Relaxed surfaces of MnHg7Zn8Se8S8 (R3m)

Miller indices refer to the conventional cell with roughly a = 8.1 Å, c = 39.9 Å. A slab's termination, or an adsorbate's site, needn't be the most stable one. Unless it was free, the lattice is the bulk crystal's, which may come from another functional.

A (01-15) slab (14 Hg, 2 Mn, 16 S, 16 Se and 16 Zn atoms), relaxed in r2SCAN+rVV10 with the first 31 atoms held:
64
Lattice="8.1072 0 0 -4.0536 17.7152 0 0 0 23.71" pbc="T T F"
Zn 4.054 5.639 9.74
Zn 0 5.634 9.778
Zn -2.032 14.519 9.798
Zn 2.032 14.519 9.798
Se 2.027 4.291 10.155
Se 6.081 4.291 10.155
Se 0 13.17 10.174
Se 4.054 13.152 10.155
Mn 4.054 17.662 11.008
Hg 2.029 8.863 11.058
Hg 6.078 8.863 11.058
Hg 0 17.711 11.066
S 0 7.363 11.299
S 4.054 7.352 11.286
S -2.109 16.286 11.293
S 2.109 16.286 11.293
Zn 1.999 3.289 12.411
Zn 6.108 3.289 12.411
Zn 0 12.194 12.441
Zn 4.054 12.171 12.412
Se 0 1.868 12.699
Se 4.054 1.972 12.791
Se -2.025 10.831 12.793
Se 2.025 10.831 12.793
Hg 0 6.541 13.697
Hg 4.054 6.548 13.7
Hg -2.017 15.403 13.689
Hg 2.017 15.403 13.689
S 2.025 5.031 13.924
S 6.082 5.031 13.924
S 4.054 13.897 13.931
Se 0 6.276 7.404
Se 4.054 6.29 7.38
Se -2.033 15.114 7.408
Se 2.033 15.114 7.408
Zn 2.022 7.483 7.698
Zn 6.085 7.483 7.698
Zn 0 16.299 7.695
Zn 4.054 16.316 7.745
S 4.054 0.786 8.241
S -2.02 9.656 8.349
S 2.02 9.656 8.349
S 0 0.693 8.651
Hg 2.078 2.091 8.939
Hg 6.03 2.091 8.939
Hg 0 10.994 8.905
Hg 4.054 10.981 8.88
S 0 13.87 13.949
Zn 0 0.799 15.133
Zn 4.054 0.785 15.216
Zn -2.003 9.667 15.188
Zn 2.003 9.667 15.188
Se 0 8.365 15.49
Se 4.054 8.418 15.464
Se -2.029 17.232 15.474
Se 2.029 17.232 15.474
Mn 0 12.456 15.834
Hg 2.021 3.509 15.919
Hg 6.086 3.509 15.919
Hg 4.054 12.317 15.992
S -1.901 11.455 16.68
S 1.901 11.455 16.68
S 0 2.467 16.767
S 4.054 2.5 16.79

A (01-15) slab (14 Hg, 2 Mn, 16 S, 16 Se and 16 Zn atoms), relaxed in r2SCAN+rVV10 with the first 32 atoms held:
64
Lattice="8.1072 0 0 -4.0536 17.7152 0 0 0 23.8468" pbc="T T F"
Zn 1.999 3.289 9.811
Zn 6.108 3.289 9.811
Zn 0 12.194 9.841
Zn 4.054 12.171 9.813
Se 0 1.868 10.099
Se 4.054 1.972 10.191
Se -2.025 10.831 10.193
Se 2.025 10.831 10.193
Hg 0 6.541 11.097
Hg 4.054 6.548 11.1
Hg -2.017 15.403 11.089
Hg 2.017 15.403 11.089
S 2.025 5.031 11.325
S 6.082 5.031 11.325
S 4.054 13.897 11.331
S 0 13.873 11.436
Zn 0 1.001 12.411
Zn 4.054 0.996 12.449
Zn -2.021 9.882 12.469
Zn 2.021 9.882 12.469
Se 0 8.514 12.826
Se 4.054 8.532 12.845
Se -2.027 17.368 12.826
Se 2.027 17.368 12.826
Hg 2.024 4.225 13.73
Hg 6.083 4.225 13.73
Mn 0 13.024 13.68
Hg 4.054 13.073 13.737
S 0 2.714 13.957
S 4.054 2.725 13.97
S -1.945 11.648 13.965
S 1.945 11.648 13.965
Se 2.028 3.951 7.442
Se 6.08 3.951 7.442
Se 0 12.884 7.491
Se 4.054 12.856 7.455
Zn 0 5.145 7.739
Zn 4.054 5.147 7.753
Zn -2.036 14.069 7.788
Zn 2.036 14.069 7.788
S 0 7.323 8.38
S 4.054 7.325 8.4
S -2.1 16.255 8.423
S 2.1 16.255 8.423
Hg 2.021 8.649 8.934
Hg 6.086 8.649 8.934
Hg 0 17.495 8.946
Mn 4.054 17.282 9.235
Zn 0 7.339 15.238
Zn 4.054 7.341 15.241
Se 0 14.836 15.33
Zn -2.016 16.137 15.257
Zn 2.016 16.137 15.257
Se 2.027 6.065 15.513
Se 6.08 6.065 15.513
Se 4.054 14.883 15.541
Hg 0 1.163 15.931
Hg 4.054 1.178 15.945
Hg -2.021 10.093 15.949
Hg 2.021 10.093 15.949
S 2.03 0.147 16.812
S 6.077 0.147 16.812
S 0 9.058 16.814
S 4.054 9.078 16.8

A (11-23) slab (28 Hg, 4 Mn, 32 S, 32 Se and 32 Zn atoms, net moment 2 μB), relaxed in r2SCAN+rVV10 with the first 57 atoms held:
128
Lattice="14.0421 0 0 -2.3403 13.9043 0 0 0 29.8018" pbc="T T F"
S -1.217 10.621 11.367
Zn 7.021 5.938 11.973
Zn -0.032 5.959 11.979
Zn -1.173 12.856 11.968
Zn 5.848 12.859 11.958
Se 4.681 6.665 12.194
Se 11.702 6.798 12.235
Se 3.512 13.615 12.192
Se 10.533 13.614 12.195
Hg 5.85 2.219 12.961
Hg 12.871 2.22 12.956
Hg 4.692 9.174 12.959
Mn 11.702 9.245 12.981
S 3.512 3.16 13.247
S 10.533 3.161 13.243
S 2.34 10.102 13.242
S 9.456 10.054 13.227
Zn 3.526 5.36 13.944
Zn 10.547 5.376 13.892
Zn 2.34 12.301 13.912
Zn 9.368 12.267 13.902
Se 1.17 6.074 14.133
Se 8.191 6.074 14.133
Se -0.002 13.024 14.132
Se 7.021 12.998 14.125
Hg 2.343 1.629 14.897
Hg 9.361 1.622 14.895
Hg 1.165 8.58 14.907
Hg 8.186 8.586 14.889
S -1.217 9.487 15.088
S 0 2.554 15.179
S 7.019 2.57 15.184
S 5.804 9.439 15.244
Zn -1.173 11.678 15.835
Zn 5.848 11.674 15.846
Zn 0 4.757 15.85
Zn 6.989 4.777 15.857
Se 11.702 5.483 16.072
Se 4.681 5.616 16.112
Se 3.512 12.432 16.073
Se 10.533 12.433 16.069
Hg 5.85 1.038 16.834
Hg 12.871 1.037 16.838
Hg 11.713 7.992 16.837
Mn 4.681 8.064 16.858
S 3.512 1.98 17.121
S 10.533 1.978 17.125
S 2.435 8.872 17.105
S 9.361 8.92 17.119
Zn 3.526 4.194 17.769
Zn 10.547 4.178 17.822
Zn 2.347 11.085 17.779
Zn 9.361 11.119 17.79
Se 1.17 4.892 18.01
Se 8.191 4.892 18.011
Se 0 11.817 18.002
Se 7.019 11.842 18.01
S -0.199 5.043 7.105
S 6.801 5.17 7.19
S -0.511 11.708 7.613
S 5.738 11.55 7.89
Hg 1.891 4.615 8.014
Se 12.935 0.69 8.104
Se 5.781 0.787 8.119
Hg 8.913 4.715 8.06
Se 11.469 7.892 8.203
Se 4.448 8.064 8.412
Zn -0.506 6.848 8.514
Zn -1.343 13.545 8.492
Zn 6.51 6.959 8.62
Zn 5.46 13.614 8.702
Hg 13.06 3.134 8.756
Hg 6.019 3.222 8.778
Hg 11.766 10.471 8.839
S 9.348 11.29 9.009
S 2.439 11.24 9.154
Mn 4.578 10.397 9.288
S 3.674 4.344 9.474
S 10.732 4.336 9.463
Zn 9.494 13.369 9.937
Zn 2.395 13.429 9.964
Zn 3.464 6.634 10.08
Zn 10.594 6.666 10.067
Se 2.415 0.329 10.345
Se 9.461 0.318 10.318
Se 1.094 7.325 10.28
Se 8.178 7.332 10.329
Hg 1.181 10.022 10.931
Hg 8.486 10.006 10.871
Hg 2.201 2.824 11.127
Hg 9.27 2.82 11.088
S -0.117 3.775 11.175
S 6.941 3.757 11.183
S 5.836 10.653 11.181
Hg 1.366 7.393 18.844
Hg 8.017 7.428 18.791
Hg 2.449 0.381 18.882
Hg 9.425 0.41 18.898
S 5.685 8.239 18.992
S 7.026 1.318 19.056
S 0.034 1.364 19.084
S -1.069 8.319 19.08
Zn 5.814 10.438 19.637
Zn 6.872 3.544 19.687
Zn 0.018 3.57 19.758
Se 4.632 4.495 19.942
Zn -1.045 10.556 19.901
Se 10.573 11.352 19.912
Se 11.712 4.461 19.99
Se 3.475 11.249 19.952
Mn 11.39 6.978 20.121
Hg 3.088 13.8 20.327
Hg 10.084 13.901 20.351
Zn 3.294 2.854 20.98
S 9.406 7.701 21.029
S 2.842 7.953 20.967
Zn 8.99 9.928 21.014
Zn 10.112 3.043 21.093
S 3.324 0.644 21.285
S 10.334 0.795 21.281
Zn 1.768 9.939 21.254
Hg 1.885 5.943 21.672
Se 6.903 10.751 21.825
Se 7.919 3.441 21.932
Se 1.142 3.627 21.95
Se -0.177 10.787 22.055
Hg 7.021 5.787 22.171
Hg 6.332 8.279 22.164

A (10-11) slab (14 Hg, 2 Mn, 16 S, 16 Se and 16 Zn atoms, net moment 1 μB), relaxed in r2SCAN+rVV10 with the first 24 atoms held:
64
Lattice="8.1072 0 0 -4.0536 13.5046 0 0 0 28.1172" pbc="T T F"
S 0 5.991 11.923
S 4.054 6.008 11.922
S -2.109 12.797 11.868
S 2.109 12.797 11.868
Zn 0 3.714 12.294
Zn 4.054 3.74 12.322
Zn -2.032 10.526 12.312
Zn 2.032 10.526 12.312
Se 2.027 3.195 13.605
Se 6.08 3.195 13.605
Se 4.054 9.949 13.603
Se 0 9.976 13.601
Hg 2.036 0.611 14.055
Hg 6.071 0.611 14.055
Hg 0 7.373 14.058
Hg 4.054 7.367 14.062
S 2.029 6.6 15.384
S 6.078 6.6 15.384
S 4.054 13.363 15.381
S 0 13.43 15.465
Zn 2.054 4.33 15.798
Zn 6.053 4.33 15.798
Zn 0 11.136 15.779
Zn 4.054 11.099 15.779
Hg 4.057 5.683 7.79
S -1.512 5.441 8.179
S 1.515 5.424 8.16
S 0.295 12.186 8.194
Hg -2.022 12.389 8.152
S 3.77 12.284 8.447
Zn 1.926 3.53 9.276
Zn 6.188 3.537 9.283
Zn 0.074 10.261 9.353
Zn 3.999 10.262 9.465
Se 4.055 2.633 10.032
Se -2.009 9.277 10.109
Se 0.005 2.385 10.17
Se 2.02 9.176 10.197
Hg 2.028 6.382 10.476
Hg 6.081 6.461 10.482
Mn 4.035 13.372 10.638
Hg 0.023 13.487 10.653
Se 4.063 3.678 17.038
Se -0.008 3.811 17.016
Se 2.02 10.536 17.002
Se -2.012 10.552 17.012
Mn 3.995 1.142 17.545
Hg 0.365 1.254 17.576
Hg -2.311 7.97 17.616
Hg 2.255 7.96 17.6
S 6.092 0.38 18.512
S -0.015 7.105 18.638
S 2.234 0.626 18.998
S 4.019 7.297 19.165
Zn 3.94 4.99 19.271
Zn 2.172 11.656 19.342
Zn -2.071 11.84 19.278
Zn 0.099 4.877 19.394
Hg 6.057 2.289 19.891
Hg 0.011 9.058 19.953
Se 2.066 4.038 20.407
Se 4.151 10.915 20.384
Se 6.067 4.588 20.635
Se 0.052 11.385 20.613

A (10-11) slab (14 Hg, 2 Mn, 16 S, 16 Se and 16 Zn atoms, net moment 1.9 μB), relaxed in r2SCAN+rVV10 with the first 24 atoms held:
64
Lattice="8.1072 0 0 -4.0536 13.5046 0 0 0 28.1172" pbc="T T F"
S 0 5.991 11.923
S 4.054 6.008 11.922
S -2.109 12.797 11.868
S 2.109 12.797 11.868
Zn 0 3.714 12.294
Zn 4.054 3.74 12.322
Zn -2.032 10.526 12.312
Zn 2.032 10.526 12.312
Se 2.027 3.195 13.605
Se 6.08 3.195 13.605
Se 4.054 9.949 13.603
Se 0 9.976 13.601
Hg 2.036 0.611 14.055
Hg 6.071 0.611 14.055
Hg 0 7.373 14.058
Hg 4.054 7.367 14.062
S 2.029 6.6 15.384
S 6.078 6.6 15.384
S 4.054 13.363 15.381
S 0 13.43 15.465
Zn 2.054 4.33 15.798
Zn 6.053 4.33 15.798
Zn 0 11.136 15.779
Zn 4.054 11.099 15.779
Hg 4.057 7.464 7.757
S 1.961 5.42 8.121
S 6.131 5.455 8.148
Hg -2.05 12.188 8.178
S 0.276 12.097 8.302
S 3.753 12.05 8.437
Zn 3.972 9.755 8.942
Zn 1.98 3.534 9.235
Zn 6.106 3.556 9.242
Zn 0.081 10.141 9.457
Se -0.01 2.413 10.139
Se 4.046 2.558 10.122
Se -2.01 9.259 10.221
Se 2.034 9.146 10.32
Hg 2.009 6.364 10.378
Hg 6.111 6.467 10.386
Mn 4.025 13.314 10.533
Hg 0.022 13.452 10.596
Se 2.024 10.513 17.036
Se 4.062 3.704 17.091
Se -0.006 3.807 17.054
Se -2.015 10.557 17.064
Hg 0.385 1.216 17.485
Mn 3.991 1.151 17.513
Hg -2.299 7.91 17.546
Hg 2.289 7.887 17.54
S 6.084 0.397 18.509
S 0.005 7.11 18.667
S 2.228 0.704 19.017
S 4.041 7.367 19.197
Zn -2.005 11.897 19.222
Zn 4.004 5.054 19.261
Zn 2.103 11.668 19.263
Zn 0.068 4.875 19.35
Hg 6.055 2.294 19.891
Hg 0.008 9.069 19.953
Se 4.143 10.986 20.345
Se 2.082 4.038 20.38
Se 0.046 11.397 20.631
Se 6.082 4.586 20.668

A (0001) slab (14 Hg, 2 Mn, 16 S, 16 Se and 16 Zn atoms), relaxed in r2SCAN+rVV10 with the first 32 atoms held:
64
Lattice="8.1072 0 0 0 14.0421 0 0 0 24.9644" pbc="T T F"
Zn 2.054 1.186 10.439
Zn 6.053 1.186 10.439
Zn 4.054 4.649 10.439
Zn 0 4.681 10.417
Zn 1.999 8.207 10.439
Zn 6.108 8.207 10.439
Zn 0 11.67 10.439
Zn 4.054 11.702 10.417
Se 0 2.341 11.177
Se 2.027 5.851 11.177
Se 6.081 5.851 11.177
Se 4.054 9.362 11.177
Se 2.027 12.872 11.177
Se 6.08 12.872 11.177
Se 4.054 2.34 11.316
Se 0 9.361 11.316
Hg 0 2.351 13.8
Hg 2.017 5.845 13.8
Hg 6.09 5.845 13.8
Hg 4.054 9.372 13.8
Hg 2.036 12.866 13.8
Hg 6.071 12.866 13.8
Mn 4.054 2.34 13.874
Mn 0 9.361 13.874
S 4.054 0.095 14.719
S 2.109 3.463 14.719
S 5.999 3.463 14.719
S 0 7.116 14.719
S 1.945 10.484 14.719
S 6.162 10.484 14.719
S 0 0 14.77
S 4.054 7.021 14.77
Hg 0 0.014 5.217
Hg 4.054 7.035 5.217
Hg 4.054 0.213 7.912
Hg 2.236 3.395 7.91
Hg 5.871 3.395 7.91
Hg 0 7.234 7.912
Hg 1.818 10.416 7.91
Hg 6.29 10.416 7.91
S 1.776 1.026 8.098
S 6.331 1.026 8.098
S 0 4.673 8.071
S 4.054 4.982 8.097
S 2.277 8.048 8.098
S 5.83 8.048 8.098
S 4.054 11.694 8.071
S 0 12.003 8.097
Zn 4.054 0.068 17.091
Zn 2.168 3.39 17.11
Zn 5.939 3.39 17.11
Zn 4.054 6.974 17.125
Zn 0 7.089 17.091
Zn 1.885 10.411 17.11
Zn 6.222 10.411 17.11
Zn 0 13.995 17.125
Se 0 4.603 17.441
Se 4.054 11.624 17.441
Se 2.025 1.108 17.913
Se 6.082 1.108 17.913
Se 4.054 4.655 17.945
Se 2.028 8.129 17.913
Se 6.079 8.129 17.913
Se 0 11.676 17.945
